Relaxed structures from a DFT study of an O vacancy near the interface of SiO2 on the polar faces of GaN

They can include metastable forms and reference structures, such as a clean host or a free molecule. Learned potentials proposed many of the starting structures, and made any amorphous part.

A periodic cell (Ga158H12N150O145Si66, charge +1, net moment 1 μB), relaxed in HSE06:
531
Lattice="11.0371 11.4701 0 -11.9201 11.4701 0 0.483 -0.349 25.1699" pbc="T T T"
N 2.297 8.862 0.444
N -3.026 7.218 0.52
N -9.188 8.849 0.47
N -3.464 18.674 0.479
N -6.896 11.119 0.617
N 4.588 11.125 0.604
N -2.103 4.193 0.705
N 3.215 5.742 0.72
N 0.112 6.491 0.721
N -6.072 8.022 0.701
N 5.4 8.02 0.692
N -2.545 15.661 0.706
N 2.777 17.208 0.727
N -0.324 17.952 0.732
N -0.776 9.574 0.829
N 7.715 10.355 0.836
N 1.443 11.941 0.848
N -5.683 16.361 0.76
N 5.803 16.359 0.751
N -1.219 21.041 0.833
N -1.175 1.194 0.909
N 1.001 3.475 0.857
N -3.767 10.361 0.855
N -10.042 11.936 0.871
N -1.614 12.671 0.914
N -4.733 13.404 0.911
N 6.75 13.403 0.9
N 0.564 14.946 0.854
N -7.82 14.199 0.983
N 3.663 14.199 0.968
Ga -7.412 9.354 1.232
Ga 4.067 9.362 1.218
Ga -1.673 19.21 1.244
Ga -3.471 5.442 1.268
Ga 1.873 7.074 1.265
Ga -1.23 7.747 1.258
Ga 7.197 8.549 1.306
Ga -4.287 8.556 1.335
Ga -10.464 10.096 1.339
Ga 1.022 10.101 1.317
Ga -3.913 16.915 1.258
Ga 1.434 18.531 1.283
Ga -2.509 2.441 1.436
Ga 2.753 4.004 1.44
Ga -0.363 4.75 1.364
Ga 4.986 6.213 1.375
Ga -5.172 11.591 1.392
Ga 6.313 11.589 1.378
Ga -8.212 12.36 1.362
Ga 3.272 12.362 1.35
Ga -2.953 13.911 1.441
Ga 2.317 15.47 1.44
Ga -0.803 16.213 1.368
Ga 4.552 17.679 1.376
Ga 0.551 1.712 1.507
Ga -2.03 10.899 1.492
Ga 9.443 10.895 1.491
Ga 0.117 13.181 1.5
Ga -6.05 14.664 1.534
Ga 5.432 14.663 1.526
N 1.888 7.054 3.248
N -1.236 7.784 3.245
N -7.397 9.324 3.228
N 4.082 9.328 3.215
N -1.676 19.252 3.236
N -0.341 4.732 3.321
N -3.427 5.504 3.257
N 4.974 6.265 3.315
N -4.297 8.543 3.284
N 7.183 8.543 3.262
N 1.013 10.078 3.278
N 6.303 11.598 3.339
N -8.252 12.367 3.341
N 3.229 12.369 3.329
N -0.779 16.2 3.322
N -3.869 16.976 3.25
N 4.537 17.733 3.316
N 1.449 18.522 3.259
N 0.57 21.546 3.294
N 0.572 1.686 3.427
N 2.756 3.984 3.372
N -2.069 10.852 3.415
N 9.408 10.853 3.413
N -5.179 11.597 3.352
N 0.135 13.155 3.419
N -2.977 13.914 3.392
N 8.502 13.917 3.389
N -6.062 14.669 3.446
N 5.419 14.669 3.438
N 2.318 15.455 3.371
Ga 3.202 5.777 3.943
Ga 0.11 6.53 3.9
Ga -2.979 7.268 3.935
Ga -6.073 8.055 3.923
Ga 5.407 8.062 3.905
Ga -9.139 8.82 3.934
Ga 2.34 8.823 3.922
Ga -0.744 9.547 3.941
Ga 2.768 17.246 3.949
Ga -0.331 18.001 3.9
Ga -3.42 18.743 3.922
Ga -1.191 21.016 3.942
Ga -1.202 1.176 4.022
Ga 0.989 3.483 3.997
Ga -2.112 4.248 3.961
Ga -5.17 5.005 3.977
Ga -3.85 10.321 3.965
Ga 7.627 10.322 3.959
Ga -6.946 11.085 3.962
Ga 4.537 11.089 3.951
Ga -10.019 11.855 3.969
Ga 1.464 11.853 3.958
Ga -1.637 12.645 4.017
Ga -4.738 13.377 4.007
Ga 6.742 13.377 4.003
Ga -7.848 14.156 4.001
Ga 3.634 14.157 3.997
Ga 0.552 14.951 3.994
Ga -2.552 15.719 3.951
Ga -5.612 16.477 3.971
N 0.99 3.468 5.929
N -2.114 4.25 5.914
N 3.214 5.762 5.891
N 0.115 6.524 5.873
N -2.981 7.281 5.899
N -6.061 8.053 5.894
N 5.42 8.063 5.877
N -9.137 8.83 5.894
N 2.343 8.829 5.884
N -0.739 9.558 5.895
N -3.85 10.325 5.92
N 7.629 10.33 5.916
N -6.944 11.091 5.926
N 4.539 11.096 5.915
N -10.033 11.857 5.923
N 1.449 11.853 5.911
N -4.753 13.39 5.946
N 6.725 13.39 5.939
N 3.627 14.169 5.947
N 0.55 14.937 5.925
N -2.55 15.721 5.899
N -5.622 16.479 5.923
N 5.856 16.478 5.924
N 2.778 17.238 5.894
N -0.323 17.999 5.874
N -3.418 18.761 5.884
N -1.183 21.032 5.895
N -1.638 12.634 5.965
N 9.834 12.637 5.969
N -7.85 14.165 5.954
Ga -0.338 4.736 6.529
Ga 4.97 6.287 6.534
Ga 1.891 7.041 6.492
Ga -1.215 7.792 6.53
Ga -2.071 10.819 6.534
Ga 9.406 10.823 6.538
Ga 3.204 12.368 6.543
Ga -2.98 13.929 6.512
Ga 8.488 13.928 6.531
Ga -6.072 14.691 6.541
Ga 5.408 14.69 6.543
Ga 2.303 15.47 6.549
Ga -0.776 16.209 6.519
Ga 1.456 18.51 6.501
Ga -1.655 19.268 6.531
Ga 0.583 1.679 6.558
Ga 2.743 3.99 6.553
Ga -3.433 5.514 6.585
Ga -4.299 8.55 6.559
Ga 7.182 8.556 6.551
Ga -7.376 9.31 6.567
Ga 4.103 9.319 6.554
Ga 1.009 10.083 6.558
Ga -5.172 11.596 6.551
Ga 6.307 11.603 6.555
Ga -8.277 12.365 6.555
Ga 0.152 13.145 6.551
Ga -3.862 16.993 6.554
Ga 4.533 17.745 6.564
Ga 0.563 21.552 6.562
N 1.91 7.04 8.421
N -2.992 13.932 8.441
N 1.475 18.515 8.431
N 0.593 1.675 8.512
N 2.718 3.99 8.503
N -0.342 4.714 8.477
N 4.97 6.295 8.493
N -1.221 7.795 8.488
N -4.291 8.562 8.526
N 7.192 8.566 8.518
N -7.362 9.309 8.543
N 4.115 9.323 8.531
N 1.01 10.089 8.535
N -2.052 10.806 8.487
N 9.428 10.811 8.493
N -5.162 11.604 8.508
N 6.316 11.61 8.513
N -8.283 12.369 8.513
N 3.196 12.375 8.496
N 0.168 13.137 8.509
N 8.469 13.93 8.46
N -6.079 14.704 8.508
N 5.391 14.7 8.489
N 2.269 15.486 8.492
N -0.783 16.19 8.465
N -3.87 17.001 8.512
N 4.536 17.743 8.527
N -1.659 19.276 8.49
N 0.562 21.557 8.535
N -3.454 5.517 8.552
Ga 0.147 6.516 9.006
Ga -1.648 12.641 8.981
Ga 9.815 12.646 9.001
Ga 3.599 14.202 9.049
Ga -0.29 17.992 9
Ga -2.115 4.227 9.12
Ga 3.201 5.767 9.136
Ga 2.325 8.791 9.12
Ga -6.936 11.121 9.115
Ga 4.54 11.138 9.107
Ga -4.737 13.405 9.069
Ga 6.709 13.421 9.113
Ga -7.878 14.183 9.072
Ga -2.551 15.703 9.101
Ga -5.639 16.508 9.129
Ga 1.878 20.266 9.129
Ga 0.966 3.456 9.189
Ga -2.977 7.295 9.185
Ga -6.024 8.023 9.192
Ga 5.452 8.044 9.172
Ga -0.732 9.54 9.188
Ga -3.814 10.341 9.156
Ga 7.666 10.348 9.158
Ga -10.039 11.86 9.203
Ga 1.464 11.858 9.208
Ga 0.529 14.931 9.169
Ga 5.811 16.454 9.22
Ga 2.763 17.247 9.173
Ga -3.411 18.772 9.18
Ga -1.176 21.02 9.204
N 0.205 6.512 10.88
N -1.685 12.655 10.855
N 9.777 12.662 10.877
N 3.529 14.236 10.935
N -0.234 17.991 10.871
N 3.213 5.743 11.05
N -4.773 13.427 11.039
N -7.879 14.193 11.006
N -2.583 15.692 11.041
N -2.135 4.22 11.061
N 2.366 8.784 11.066
N -3.755 10.388 11.112
N 7.734 10.379 11.111
N -6.941 11.125 11.091
N 4.526 11.156 11.095
N 6.663 13.431 11.06
N -5.676 16.505 11.129
N 2.771 17.248 11.104
N 1.913 20.273 11.079
N 0.909 3.429 11.226
N -2.983 7.303 11.167
N -5.997 8.047 11.214
N 5.474 8.069 11.19
N -0.687 9.484 11.235
N -10.036 11.867 11.214
N 0.441 14.899 11.192
N 5.76 16.426 11.224
N -3.419 18.766 11.161
N 1.49 11.86 11.27
N -1.13 20.966 11.275
Ga -7.364 9.32 11.446
Ga 4.112 9.348 11.443
Ga -6.112 14.696 11.395
Ga -0.388 4.835 11.625
Ga -1.144 7.601 11.648
Ga -1.94 10.908 11.626
Ga -2.976 13.895 11.618
Ga 8.459 13.894 11.624
Ga -0.835 16.311 11.592
Ga 0.419 1.574 11.699
Ga -3.481 5.472 11.73
Ga 9.532 10.923 11.667
Ga -5.147 11.641 11.689
Ga 6.346 11.639 11.69
Ga -8.244 12.434 11.725
Ga 3.295 12.522 11.706
Ga 0 13.036 11.662
Ga 5.263 14.598 11.71
Ga -3.898 16.954 11.745
Ga -1.585 19.074 11.661
Ga 2.735 3.993 11.79
Ga 4.897 6.282 11.847
Ga 1.893 6.986 11.759
Ga 2.258 15.475 11.776
Ga 1.436 18.479 11.777
Ga -4.23 8.644 11.889
Ga 7.254 8.637 11.876
Ga 1.101 10.017 11.922
Ga -10.373 10.05 11.921
Ga 4.473 17.737 11.943
O -1.378 17.489 13.035
O -0.885 5.995 13.087
O -0.909 11.791 13.113
O 10.542 11.88 13.176
O 4.424 13.581 13.208
H 2.833 3.932 13.319
H 1.709 6.879 13.277
H 2.237 15.432 13.307
H 1.186 18.485 13.294
O 6.185 11.343 13.435
O -7.731 12.867 13.43
O -2.886 13.514 13.383
O 8.489 13.506 13.39
O -3.403 5.482 13.523
O -5.198 11.569 13.476
O 4.703 6.277 13.648
O 1.56 9.652 13.641
O -3.86 16.804 13.554
O 7.338 8.963 13.675
O -4.195 9.098 13.672
O -9.795 9.976 13.655
O 4.39 17.858 13.771
Si -1.988 5.635 14.243
Si -2.002 12.438 14.178
Si 9.367 12.451 14.217
Si -2.433 17.085 14.225
Si 7.065 10.399 14.388
Si -4.371 10.537 14.385
O 8.514 11.142 14.655
O -2.9 11.195 14.72
Si -7.491 13.656 14.741
O -8.164 8.211 14.819
Si 4.474 13.944 14.814
O -6.238 14.741 14.759
O 5.615 15.11 14.94
O -1.664 4.277 15.036
Si 3.927 6.509 15.026
O 3.203 7.954 15.015
Si 2.421 9.379 14.964
Si -8.977 9.598 14.972
O 3.575 10.525 15
O -1.91 15.778 14.996
Si 3.548 18.229 15.093
O -7.848 10.768 15.209
O -2.433 18.399 15.159
O 2.78 5.369 15.299
O -1.9 6.892 15.27
O -1.173 13.209 15.321
O 3.035 14.5 15.308
O 2.39 17.095 15.322
O -1.011 1.731 15.486
O 3.121 2.732 15.454
O 0.708 3.683 15.584
O 0.501 15.181 15.641
O 6.143 10.33 15.731
O 4.856 12.68 15.728
O -5.253 10.507 15.771
Si -1.029 14.735 15.846
Si 2.231 4.005 15.942
Si 2.037 15.628 15.905
Si -0.808 3.269 15.951
Si 4.73 11.084 15.991
O -4.086 5.829 16.082
O -6.604 12.87 16.08
Si -6.657 11.121 16.209
Si 6.302 15.796 16.236
O 4.965 6.385 16.298
O 1.504 9.476 16.28
Si -5.706 14.422 16.276
Si -3.513 18.794 16.301
O 1.196 21.006 16.321
O -6.651 6.89 16.517
Si -2.964 6.968 16.473
O 8.432 8.923 16.517
O -3.306 8.544 16.724
O -4.188 14.192 16.691
O -0.98 9.862 16.922
O 7.347 14.742 16.858
O -1.21 21.629 16.926
O -1.659 14.703 17.349
O -6.378 15.457 17.292
O 5.127 16.005 17.331
O -1.235 3.388 17.522
O 2.299 4.04 17.528
Si 0.511 9.558 17.523
Si 9.208 9.945 17.479
O 4.269 10.805 17.512
O 2.154 15.68 17.49
Si -2.447 9.638 17.574
Si 0.198 21.121 17.56
Si 5.278 5.584 17.665
O -7.071 10.762 17.697
O 8.304 11.257 17.729
O -2.958 18.073 17.661
O -3.359 10.96 17.813
O -2.353 6.509 17.897
Si 4.825 17.513 17.854
Si -3.139 14.493 17.965
Si -2.736 3.27 18.173
O 0.537 8.148 18.341
O 0.119 19.671 18.303
O 0.977 10.773 18.506
O -5.378 17.629 18.492
O -10.347 10.775 18.631
O 4.026 5.656 18.662
O -4.883 6.538 18.689
O -3.568 15.791 18.802
Si -3.808 17.388 18.845
Si 2.676 4.797 18.884
O 9.439 9.308 18.948
Si 2.328 16.391 18.91
O 3.598 17.407 18.892
Si 4.502 11.277 19.042
O -3.277 13.255 18.971
Si -3.358 6.073 19.098
O -2.075 9.184 19.088
Si 7.635 11.88 19.083
O 8.076 13.426 19.061
O -3.175 4.469 19.172
Si -6.953 11.25 19.243
O 6.056 11.678 19.16
Si -3.844 11.754 19.156
O 1.027 17.292 19.245
O 1.487 5.796 19.287
O 3.653 12.636 19.299
O -5.43 11.764 19.355
O -7.876 12.568 19.417
Si 1.013 7.298 19.64
Si 0.533 18.787 19.607
O 2.963 3.618 19.922
O 2.565 15.152 19.9
O 4.077 10.034 20.018
Si 0.827 11.354 20.019
O -7.369 9.966 20.143
Si -10.633 11.318 20.138
O 1.272 12.899 20.198
O 1.664 1.409 20.335
O 2.286 8.064 20.265
Si 2.753 13.593 20.256
O -3.345 18.011 20.259
O 1.766 19.553 20.314
Si -1.946 10.101 20.425
Si 9.474 10.104 20.359
O -0.71 11.131 20.446
O 8.239 11.133 20.39
Si -8.773 13.557 20.356
O -2.887 6.737 20.482
O -3.248 11.049 20.481
O 10.797 11.011 20.528
O -0.751 18.592 20.59
O -0.223 7.097 20.684
Si -8.586 9.352 21.04
Si 2.907 9.392 20.952
O 1.744 10.51 21.038
O -9.681 10.53 21.167
Si -2.241 18.77 21.187
Si -1.669 7.377 21.338
O -2.539 20.351 21.389
O -1.84 8.973 21.551
O -7.971 13.705 21.741
O 3.523 13.683 21.67
O 4.909 11.524 22.339
O -6.563 11.538 22.355
O 3.257 8.949 22.48
O -8.227 8.89 22.55
O -2.383 18.164 22.701
O -1.817 6.748 22.845
Si 4.386 12.958 22.808
Si -7.095 12.959 22.854
O -5.741 8.958 23.418
O 5.736 8.962 23.42
O 4.929 4.507 23.498
O -0.416 4.595 23.549
O 1.145 7.642 23.513
O 4.487 15.953 23.507
O -0.884 16.101 23.548
O 0.664 19.114 23.548
O -1.689 2.235 23.622
O -3.113 4.413 23.642
O 2.33 5.036 23.566
O -5.894 13.725 23.626
O -2.127 13.719 23.613
O 5.595 13.716 23.581
O 1.897 16.512 23.567
O 1.122 1.174 23.749
O -4.501 6.569 23.669
O 6.945 6.564 23.656
O 0.675 12.655 23.741
O -3.567 15.889 23.656
O 4.252 6.929 23.815
O -3.157 8.643 23.83
O 8.342 8.626 23.814
Si 2.301 8.702 23.788
Ga -5.884 10.695 23.794
O -1.581 10.667 23.848
Ga 5.601 10.705 23.777
O 9.908 10.65 23.821
O -4.143 11.225 23.829
O 7.348 11.214 23.807
O 3.843 18.379 23.829
Si 1.833 20.155 23.843
Ga 0.769 5.896 23.93
O -9.845 10.184 23.914
O 1.646 10.199 23.878
O 3.25 12.509 23.944
Ga 0.336 17.358 23.946
Si -3.413 18.504 23.9
Si -2.951 7.058 23.954
O -8.222 12.479 23.981
Ga -5.326 15.492 23.986
Ga 6.165 15.476 23.968
Ga -0.627 0.89 24.105
Si -1.685 3.772 24.05
Si 3.773 5.392 24.094
Si -5.739 7.561 24.102
Si 5.719 7.563 24.096
Ga -1.07 12.374 24.11
Si -2.133 15.251 24.055
Si 3.343 16.852 24.102
Si 8.445 10.158 24.237
Si -3.042 10.173 24.259
Si -9.615 11.734 24.285
Si 1.869 11.748 24.26
H 1.493 3.07 25.006
H -0.347 9.346 24.984
H 7.204 13.024 25.046
H 1.059 14.539 25.003
H -0.784 20.818 24.988
H -4.284 13.023 25.057
H -7.245 13.871 25.14
H 4.227 13.87 25.124
